Relaxed structures: I4/mcm Ta5Si3(101) on Fm-3m Ag(111)

1 cell of Ta5Si3(101) on 8 of Ag(111), with [11-1] along [2-31]; the film is strained by +3.5% and +0.7% in the plane and −1.5% along its normal. The learned potential PET-MAD placed the film on the substrate, for up to three pairs of terminations. DFT then relaxed up to 6 Å on each side of the interface, with the rest of the substrate held and the rest of the film rigid, and the same atoms of each slab alone.

The interface (40 Ag, 18 Si and 30 Ta atoms), relaxed in r2SCAN+rVV10:
88
Lattice="-1.4434 7.5003 0 -7.2172 -2.5001 0 0 0 38.4" pbc="T T F"
Ag -7.216 -0.834 7.597
Ag -4.329 -0.834 7.597
Ag -5.772 1.666 7.597
Ag -2.886 1.666 7.597
Ag -7.216 4.166 7.597
Ag -4.329 4.166 7.597
Ag -1.442 4.166 7.597
Ag -2.886 6.666 7.597
Ag -5.773 -0.004 9.956
Ag -2.886 -0.004 9.956
Ag -7.216 2.496 9.956
Ag -4.329 2.496 9.956
Ag -1.442 2.496 9.956
Ag -5.773 4.996 9.956
Ag -2.886 4.996 9.956
Ag -1.442 7.497 9.956
Ag -5.774 -1.667 12.306
Ag -7.217 0.833 12.306
Ag -4.33 0.833 12.306
Ag -1.443 0.833 12.306
Ag -5.774 3.333 12.306
Ag -2.887 3.333 12.306
Ag -4.33 5.834 12.306
Ag -1.443 5.834 12.306
Ag -7.198 -0.823 14.586
Ag -4.327 -0.817 14.629
Ag -2.874 1.614 14.622
Ag -5.768 1.695 14.613
Ag -4.267 4.136 14.641
Ag -7.199 4.176 14.604
Ag -1.439 4.184 14.719
Ag -2.902 6.61 14.671
Ag -0.04 -0.002 16.879
Ag -1.444 2.422 16.904
Ag -5.689 4.991 16.866
Ag -5.781 0.11 16.951
Ag -4.3 2.476 16.977
Ag -7.191 2.591 17.033
Ag -2.895 -0.056 17.079
Ag -2.769 4.941 17.69
Ta -5.759 -1.647 19.108
Si -2.841 2.655 19.235
Ta -7.478 0.763 19.251
Si -4.63 6.062 19.279
Ta -5.426 3.492 19.399
Ta -1.281 0.462 19.59
Si -8.05 3.51 19.651
Ta -4.456 0.759 20.183
Ta -2.819 4.86 20.836
Si -6.504 -0.53 21.371
Ta -6.919 2.034 21.5
Si -2.58 -0.409 21.633
Ta -5.903 5.243 21.555
Ta -1.931 2.209 21.776
Si -4.448 3.041 21.979
Ta -1.46 7.074 22.31
Ta -4.501 0.596 23.092
Si -1.565 4.606 23.434
Ta -4.039 5.478 23.722
Si -1.938 0.587 23.834
Ta -6.336 3.091 23.815
Ta -7.224 -0.01 23.968
Si -5.228 -1.751 24.191
Ta -3.221 2.82 24.598
Ta -1.54 6.93 25.299
Si -5.307 1.498 25.704
Ta -3.31 -0.242 25.93
Si -1.366 1.646 26.062
Ta -5.676 4.135 26.064
Ta -7.921 1.772 26.196
Si -3.209 5.131 26.46
Ta -6.013 -0.859 26.783
Ta -3.278 2.673 27.573
Si -7.542 4.169 27.889
Ta -1.377 0.009 28.07
Si -0.714 2.669 28.255
Ta -6.028 2.003 28.379
Ta -5.07 5.179 28.392
Si -4.004 0.271 28.54
Ta -1.966 4.889 29.13
Ta -6.092 -1.045 29.696
Ta -2.097 1.728 30.194
Ta -6.642 3.711 30.425
Si -3.98 3.692 30.357
Ta -3.079 -1.015 30.611
Si -7.407 1.138 30.645
Si -1.972 7.118 30.661
Ta -4.837 1.283 30.808

The strained slab of I4/mcm Ta5Si3(101) alone (18 Si and 30 Ta atoms), relaxed in r2SCAN+rVV10:
48
Lattice="-1.4434 7.5003 0 -7.2172 -2.5001 0 0 0 25.6" pbc="T T F"
Ta -5.733 -1.48 6.918
Ta -7.497 0.767 7.111
Si -2.81 2.659 7.076
Si -4.614 6.126 7.076
Ta -5.34 3.566 7.29
Ta -1.276 0.563 7.529
Si -7.987 3.645 7.502
Ta -4.456 0.806 8.052
Ta -2.817 4.901 8.586
Si -6.526 -0.484 9.208
Ta -6.915 2.095 9.319
Ta -5.961 5.258 9.352
Si -2.611 -0.405 9.477
Ta -1.939 2.235 9.644
Si -4.451 3.101 9.841
Ta -1.489 7.118 10.154
Ta -4.513 0.64 10.948
Si -1.569 4.639 11.26
Ta -4.043 5.503 11.558
Si -1.949 0.613 11.684
Ta -6.346 3.119 11.667
Ta -7.224 0.024 11.814
Si -5.228 -1.716 12.038
Ta -3.221 2.854 12.444
Ta -1.54 6.964 13.145
Si -5.307 1.532 13.55
Ta -3.309 -0.208 13.776
Si -1.366 1.68 13.908
Ta -5.676 4.169 13.91
Ta -7.921 1.807 14.043
Si -3.209 5.165 14.306
Ta -6.013 -0.825 14.629
Ta -3.278 2.707 15.419
Si -7.542 4.203 15.735
Ta -1.377 0.044 15.916
Si -0.714 2.703 16.101
Ta -6.028 2.038 16.225
Ta -5.07 5.213 16.238
Si -4.003 0.306 16.386
Ta -1.966 4.923 16.976
Ta -6.092 -1.011 17.542
Ta -2.097 1.762 18.04
Si -3.98 3.726 18.203
Ta -6.642 3.745 18.271
Ta -3.079 -0.98 18.457
Si -7.407 1.173 18.491
Si -1.972 7.152 18.508
Ta -4.837 1.317 18.654

The interface (40 Ag, 18 Si and 30 Ta atoms), relaxed in r2SCAN+rVV10:
88
Lattice="-1.4434 7.5003 0 -7.2172 -2.5001 0 0 0 38.4" pbc="T T F"
Ag -7.216 -0.834 7.452
Ag -4.329 -0.834 7.452
Ag -5.772 1.666 7.452
Ag -2.886 1.666 7.452
Ag -7.216 4.166 7.452
Ag -4.329 4.166 7.452
Ag -1.442 4.166 7.452
Ag -2.886 6.666 7.452
Ag -5.773 -0.004 9.811
Ag -2.886 -0.004 9.811
Ag -7.216 2.496 9.811
Ag -4.329 2.496 9.811
Ag -1.442 2.496 9.811
Ag -5.773 4.996 9.811
Ag -2.886 4.996 9.811
Ag -1.442 7.497 9.811
Ag -5.774 -1.667 12.161
Ag -7.217 0.833 12.161
Ag -4.33 0.833 12.161
Ag -1.443 0.833 12.161
Ag -5.774 3.333 12.161
Ag -2.887 3.333 12.161
Ag -4.33 5.834 12.161
Ag -1.443 5.834 12.161
Ag -5.795 1.615 14.447
Ag -2.842 1.648 14.427
Ag -4.334 4.274 14.371
Ag -7.243 -0.907 14.511
Ag -4.355 -0.863 14.487
Ag -2.787 6.629 14.471
Ag -1.429 4.116 14.591
Ag -7.179 4.141 14.74
Ag -4.297 2.701 16.472
Ag -2.806 -0.05 16.651
Ag -5.87 -0.216 16.777
Ag -2.888 5.02 16.883
Ag -7.099 2.279 16.968
Ag -5.732 4.961 17.189
Ag -1.536 2.356 17.264
Ag -8.573 4.826 17.525
Ta -4.288 1.279 18.646
Ta -1.599 4.707 19.264
Ta -1.97 -0.365 19.45
Si -4.445 -1.153 19.486
Ta -6.908 -0.151 19.584
Si -6.282 2.422 19.662
Ta -4.332 4.19 19.891
Si -2.355 2.367 20.081
Ta -7.543 4.574 20.489
Ta -4.446 1.153 21.3
Si -2.385 5.747 21.591
Ta -1.31 0.805 21.827
Ta -7.563 1.496 21.849
Si -5.668 3.375 21.947
Ta -4.987 5.968 22.109
Si -6.087 -0.709 22.241
Ta -3.088 3.385 22.664
Ta -7.576 4.362 23.405
Si -3.148 0.9 23.79
Ta -5.674 1.747 24.017
Ta -0.703 1.885 24.15
Si -5.013 4.373 24.151
Ta -3.068 6.261 24.284
Si -1.072 4.52 24.507
Ta -4.839 -0.91 24.913
Ta -3.158 3.2 25.614
Si -6.925 -2.232 26.02
Ta -6.371 3.528 26.245
Ta -7.261 0.418 26.384
Si -4.423 5.44 26.358
Ta -2.317 0.565 26.502
Si -4.812 1.415 26.759
Ta -1.858 5.415 27.119
Ta -4.898 -1.056 27.863
Si -1.957 2.923 28.192
Ta -4.446 3.82 28.383
Si -3.781 6.481 28.579
Ta -0.39 0.829 28.717
Ta -6.697 1.501 28.651
Si -7.059 4.095 28.939
Ta -3.66 1.188 29.471
Ta -1.889 5.23 29.999
Si -5.759 -0.17 30.488
Ta -5.216 5.51 30.475
Ta -1.174 2.528 30.742
Si -1.804 -0.097 30.839
Ta -6.089 2.59 30.873
Si -3.64 3.462 30.984

The strained slab of I4/mcm Ta5Si3(101) alone (18 Si and 30 Ta atoms), relaxed in r2SCAN+rVV10:
48
Lattice="-1.4434 7.5003 0 -7.2172 -2.5001 0 0 0 25.6" pbc="T T F"
Ta -4.321 1.22 6.587
Ta -1.628 4.749 7.424
Si -4.475 -1.161 7.452
Si -6.296 2.441 7.538
Ta -1.991 -0.405 7.599
Ta -6.933 -0.157 7.755
Si -2.394 2.319 7.87
Ta -4.356 4.253 7.972
Ta -7.548 4.581 8.555
Ta -4.456 1.179 9.217
Si -2.393 5.798 9.679
Ta -1.325 0.879 9.828
Ta -7.546 1.562 9.851
Si -5.67 3.408 9.97
Ta -5.008 6.018 10.126
Si -6.08 -0.654 10.31
Ta -3.096 3.413 10.633
Ta -7.584 4.403 11.451
Si -3.164 0.946 11.802
Ta -5.678 1.785 12.036
Ta -0.707 1.924 12.17
Si -5.017 4.412 12.17
Ta -3.072 6.299 12.303
Si -1.077 4.558 12.526
Ta -4.843 -0.872 12.933
Ta -3.162 3.238 13.634
Si -6.929 -2.194 14.039
Ta -6.375 3.567 14.264
Ta -7.266 0.456 14.403
Si -4.428 5.478 14.377
Ta -2.321 0.603 14.521
Si -4.816 1.454 14.778
Ta -1.862 5.453 15.139
Ta -4.903 -1.018 15.882
Si -1.961 2.961 16.212
Ta -4.45 3.859 16.402
Si -3.785 6.519 16.598
Ta -0.394 0.868 16.736
Ta -6.702 1.54 16.67
Si -7.063 4.134 16.959
Ta -3.664 1.226 17.49
Ta -1.893 5.269 18.019
Si -5.764 -0.132 18.507
Ta -5.22 5.548 18.494
Ta -1.178 2.566 18.762
Si -1.808 -0.059 18.858
Ta -6.093 2.628 18.892
Si -3.644 3.5 19.003

The interface (40 Ag, 18 Si and 30 Ta atoms), relaxed in r2SCAN+rVV10:
88
Lattice="-1.4434 7.5003 0 -7.2172 -2.5001 0 0 0 38.4" pbc="T T F"
Ag -7.216 -0.834 7.27
Ag -4.329 -0.834 7.27
Ag -5.772 1.666 7.27
Ag -2.886 1.666 7.27
Ag -7.216 4.166 7.27
Ag -4.329 4.166 7.27
Ag -1.442 4.166 7.27
Ag -2.886 6.666 7.27
Ag -5.773 -0.004 9.629
Ag -2.886 -0.004 9.629
Ag -7.216 2.496 9.629
Ag -4.329 2.496 9.629
Ag -1.442 2.496 9.629
Ag -5.773 4.996 9.629
Ag -2.886 4.996 9.629
Ag -1.442 7.497 9.629
Ag -5.774 -1.667 11.979
Ag -7.217 0.833 11.979
Ag -4.33 0.833 11.979
Ag -1.443 0.833 11.979
Ag -5.774 3.333 11.979
Ag -2.887 3.333 11.979
Ag -4.33 5.834 11.979
Ag -1.443 5.834 11.979
Ag -7.22 -0.884 14.284
Ag -4.314 -0.891 14.256
Ag -5.727 1.632 14.307
Ag -7.209 4.181 14.287
Ag -1.427 4.159 14.266
Ag -2.834 6.62 14.334
Ag -2.892 1.644 14.352
Ag -4.29 4.111 14.404
Ag -2.887 -0.142 16.546
Ag -7.187 2.528 16.5
Ag -5.812 -0.115 16.578
Ag -1.404 2.53 16.574
Ag -5.784 4.952 16.654
Ag -2.805 4.939 16.797
Ag -1.496 7.465 16.97
Ag -4.327 2.449 17.105
Si -4.471 0.305 18.793
Ta -2.013 1.072 18.839
Si -6.342 3.723 18.816
Ta -6.946 1.114 18.901
Ta -4.306 5.671 19.127
Si -2.311 3.925 19.299
Ta -6.098 -1.563 19.72
Ta -4.4 2.554 20.277
Si -2.402 7.104 20.771
Ta -1.332 2.207 21.03
Ta -7.632 2.859 20.973
Si -5.689 4.731 21.106
Ta -3.577 -0.133 21.304
Si -6.064 0.748 21.486
Ta -3.128 4.754 21.86
Ta -6.164 -1.737 22.579
Si -3.211 2.277 22.94
Ta -5.71 3.13 23.189
Ta -0.761 3.272 23.313
Si -5.057 5.747 23.336
Ta -1.669 0.15 23.47
Si -8.325 3.423 23.687
Ta -4.875 0.493 24.094
Ta -3.193 4.603 24.795
Si -6.961 -0.829 25.2
Ta -6.406 4.932 25.425
Si -3.019 -0.68 25.557
Ta -7.33 1.809 25.559
Ta -2.357 1.946 25.692
Si -4.863 2.803 25.915
Ta -1.891 6.833 26.266
Ta -4.945 0.35 27.073
Si -1.96 4.395 27.397
Ta -4.468 5.226 27.605
Si -2.362 0.344 27.757
Ta -0.481 2.188 27.866
Ta -6.707 2.868 27.864
Si -7.085 5.454 28.035
Ta -3.6 2.581 28.497
Ta -1.921 6.654 29.172
Ta -3.742 -0.455 29.739
Si -5.699 1.44 29.868
Ta -1.164 3.869 29.957
Ta -6.041 4.144 30.101
Si -1.749 1.261 30.196
Ta -6.431 -1 30.288
Si -3.581 4.941 30.298
Ta -3.709 2.524 31.127

The strained slab of I4/mcm Ta5Si3(101) alone (18 Si and 30 Ta atoms), relaxed in r2SCAN+rVV10:
48
Lattice="-1.4434 7.5003 0 -7.2172 -2.5001 0 0 0 25.6" pbc="T T F"
Si -4.425 0.211 6.593
Ta -2.018 1.071 6.699
Si -6.283 3.744 6.728
Ta -6.882 1.107 6.81
Ta -4.344 5.619 7.074
Si -2.28 3.864 7.16
Ta -6.112 -1.563 7.639
Ta -4.392 2.485 8.117
Si -2.439 7.057 8.633
Ta -7.645 2.814 8.848
Ta -1.344 2.155 8.902
Si -5.699 4.663 8.984
Ta -3.602 -0.193 9.162
Si -6.092 0.715 9.363
Ta -3.134 4.703 9.722
Ta -6.161 -1.767 10.462
Si -3.223 2.229 10.809
Ta -5.713 3.092 11.06
Ta -0.786 3.235 11.191
Si -5.053 5.712 11.212
Ta -1.675 0.12 11.348
Si -8.33 3.387 11.563
Ta -4.879 0.457 11.969
Ta -3.198 4.567 12.67
Si -6.966 -0.865 13.076
Ta -6.411 4.896 13.301
Si -3.024 -0.717 13.433
Ta -7.334 1.772 13.435
Ta -2.362 1.91 13.568
Si -4.868 2.767 13.791
Ta -1.896 6.797 14.142
Ta -4.95 0.313 14.949
Si -1.964 4.359 15.273
Ta -4.473 5.189 15.481
Si -2.367 0.308 15.632
Ta -0.486 2.152 15.742
Ta -6.712 2.832 15.739
Si -7.089 5.417 15.911
Ta -3.605 2.544 16.373
Ta -1.925 6.618 17.048
Ta -3.747 -0.491 17.615
Si -5.704 1.403 17.744
Ta -1.169 3.833 17.833
Ta -6.046 4.107 17.977
Si -1.754 1.225 18.072
Ta -6.436 -1.036 18.163
Si -3.586 4.905 18.174
Ta -3.714 2.487 19.003
